Relaxed structures from a DFT study of a neutral Ge atom on C's site in H-covered diamond(111)

They can include metastable forms, forms that only their symmetry keeps from distorting, and reference structures, such as a clean host or a free molecule. Many lattices were held, and may come from another functional. Learned potentials proposed many of the starting structures, and made any amorphous part.

A slab (191 C, 1 Ge and 32 H atoms), relaxed in r2SCAN+rVV10 with the first 48 atoms held:
224
Lattice="10.0618 0 0 -5.0309 8.7138 0 0 0 25" pbc="T T F"
H 1.258 0.726 6
H 3.773 0.726 6
H 6.289 0.726 6
H 8.804 0.726 6
H 0 2.905 6
H 2.515 2.905 6
H 5.031 2.905 6
H 7.546 2.905 6
H -1.258 5.083 6
H 1.258 5.083 6
H 3.773 5.083 6
H 6.289 5.083 6
H -2.515 7.261 6
H 0 7.261 6
H 2.515 7.261 6
H 5.031 7.261 6
C 1.258 0.726 7.08
C 3.773 0.726 7.08
C 6.289 0.726 7.08
C 8.804 0.726 7.08
C 0 2.905 7.08
C 2.515 2.905 7.08
C 5.031 2.905 7.08
C 7.546 2.905 7.08
C -1.258 5.083 7.08
C 1.258 5.083 7.08
C 3.773 5.083 7.08
C 6.289 5.083 7.08
C -2.515 7.261 7.08
C 0 7.261 7.08
C 2.515 7.261 7.08
C 5.031 7.261 7.08
C 0 0 7.594
C 2.515 0 7.594
C 5.031 0 7.594
C 7.546 0 7.594
C -1.258 2.179 7.594
C 1.258 2.179 7.594
C 3.773 2.179 7.594
C 6.289 2.179 7.594
C -2.515 4.357 7.594
C 0 4.357 7.594
C 2.515 4.357 7.594
C 5.031 4.357 7.594
C -3.773 6.535 7.594
C -1.258 6.535 7.594
C 1.258 6.535 7.594
C 3.773 6.535 7.594
C 7.546 -0.001 9.143
C 1.246 2.185 9.105
C 3.785 2.185 9.105
C 6.29 2.177 9.144
C 8.802 2.177 9.144
C -2.516 4.357 9.145
C 0 4.359 9.144
C 2.515 4.362 9.143
C 5.03 4.359 9.144
C -1.256 6.535 9.144
C 1.258 6.536 9.143
C 3.772 6.536 9.143
C 6.287 6.535 9.144
C -2.515 8.7 9.105
C 0.004 8.711 9.143
C 5.027 8.711 9.143
C 2.515 1.452 9.459
C -0.006 1.447 9.66
C 5.037 1.447 9.66
C 7.546 1.451 9.661
C -1.257 3.63 9.662
C 1.26 3.639 9.66
C 3.771 3.639 9.66
C 6.288 3.63 9.662
C -2.516 5.81 9.662
C 0.001 5.81 9.661
C 2.515 5.813 9.66
C 5.03 5.81 9.661
C -3.781 7.985 9.66
C -1.25 7.985 9.66
C 1.261 7.986 9.66
C 3.77 7.986 9.66
C -0.052 1.437 11.225
C 5.082 1.437 11.225
C 7.546 1.449 11.213
Ge 2.515 1.452 11.224
C -1.26 3.631 11.212
C 6.29 3.631 11.212
C 1.244 3.683 11.225
C 3.786 3.683 11.225
C -2.516 5.807 11.212
C 0.002 5.811 11.213
C 2.515 5.818 11.21
C 5.028 5.811 11.213
C -3.812 7.95 11.225
C -1.219 7.95 11.225
C 1.265 7.983 11.21
C 3.765 7.983 11.21
C 6.318 0.727 11.728
C 8.774 0.727 11.728
C -0.006 2.908 11.735
C 5.036 2.908 11.735
C 7.546 2.905 11.727
C -1.258 5.083 11.727
C 1.241 5.109 11.728
C 3.789 5.109 11.728
C 6.288 5.083 11.727
C 0.014 7.235 11.728
C 5.016 7.235 11.728
C -2.516 7.255 11.735
C 2.515 7.261 11.727
C 1.075 0.621 11.81
C 3.956 0.621 11.809
C 2.515 3.115 11.81
C 1.216 0.703 13.315
C 3.813 0.702 13.315
C 6.297 0.724 13.284
C 8.795 0.724 13.284
C -0.005 2.907 13.278
C 5.035 2.907 13.278
C 7.546 2.905 13.274
C 2.515 2.952 13.315
C -1.259 5.083 13.274
C 1.255 5.092 13.284
C 3.775 5.092 13.284
C 6.289 5.083 13.274
C -2.516 7.257 13.278
C 0.006 7.255 13.284
C 2.515 7.261 13.278
C 5.024 7.255 13.284
C 1.249 2.183 13.797
C 3.781 2.183 13.797
C 6.291 2.178 13.792
C 8.8 2.178 13.792
C -2.516 4.357 13.788
C -0.002 4.36 13.793
C 2.515 4.379 13.828
C 5.032 4.36 13.793
C -1.257 6.532 13.792
C 1.258 6.536 13.799
C 3.771 6.536 13.799
C 6.286 6.532 13.793
C -2.516 8.704 13.797
C 0.019 8.702 13.828
C 2.515 8.712 13.799
C 5.011 8.702 13.828
C 1.254 2.18 15.338
C 3.775 2.18 15.338
C 6.289 2.178 15.337
C 8.802 2.178 15.337
C -0.002 4.358 15.337
C 5.031 4.358 15.337
C 7.545 4.357 15.333
C -1.258 6.534 15.337
C 1.259 6.536 15.345
C 3.77 6.536 15.345
C 6.287 6.534 15.337
C -2.516 8.711 15.338
C 2.515 8.711 15.345
C 2.515 4.371 15.355
C 0.011 8.707 15.355
C 5.018 8.707 15.355
C 2.515 1.452 15.847
C -1.259 3.631 15.848
C 6.288 3.631 15.848
C -2.516 5.808 15.848
C -0.004 1.452 15.854
C 5.033 1.452 15.854
C 7.545 1.452 15.852
C 1.256 3.634 15.854
C 3.774 3.634 15.854
C -0.001 5.809 15.852
C 2.515 5.814 15.866
C 5.03 5.809 15.852
C -3.776 7.985 15.854
C -1.257 7.985 15.854
C 1.261 7.985 15.866
C 3.768 7.985 15.866
C -0.002 1.453 17.401
C 2.515 1.452 17.397
C 5.031 1.453 17.401
C 7.545 1.453 17.401
C -1.259 3.631 17.397
C 1.255 3.631 17.401
C 3.773 3.631 17.401
C 6.288 3.631 17.397
C -2.517 5.808 17.397
C -0.002 5.809 17.401
C 2.514 5.812 17.412
C 5.031 5.809 17.401
C -3.774 7.986 17.401
C -1.259 7.986 17.401
C 1.259 7.986 17.412
C 3.77 7.986 17.412
C 1.257 0.726 17.885
C 3.772 0.726 17.885
C 6.288 0.727 17.891
C 8.803 0.727 17.891
C -0.002 2.905 17.887
C 2.515 2.904 17.885
C 5.031 2.905 17.887
C 7.545 2.905 17.885
C -1.26 5.082 17.885
C 1.255 5.082 17.891
C 3.774 5.082 17.891
C 6.289 5.082 17.885
C -2.516 7.26 17.887
C -0.002 7.26 17.891
C 2.514 7.261 17.904
C 5.031 7.26 17.891
H 1.259 0.727 18.992
H 3.77 0.728 18.992
H 6.288 0.734 18.998
H 8.803 0.734 18.998
H -0.005 2.906 18.994
H 2.515 2.902 18.992
H 5.034 2.906 18.993
H 7.546 2.907 18.991
H -1.262 5.081 18.991
H 1.25 5.079 18.998
H 3.779 5.08 18.998
H 6.291 5.081 18.991
H -2.517 7.257 18.993
H -0.007 7.257 18.998
H 2.514 7.261 19.011
H 5.037 7.257 18.998
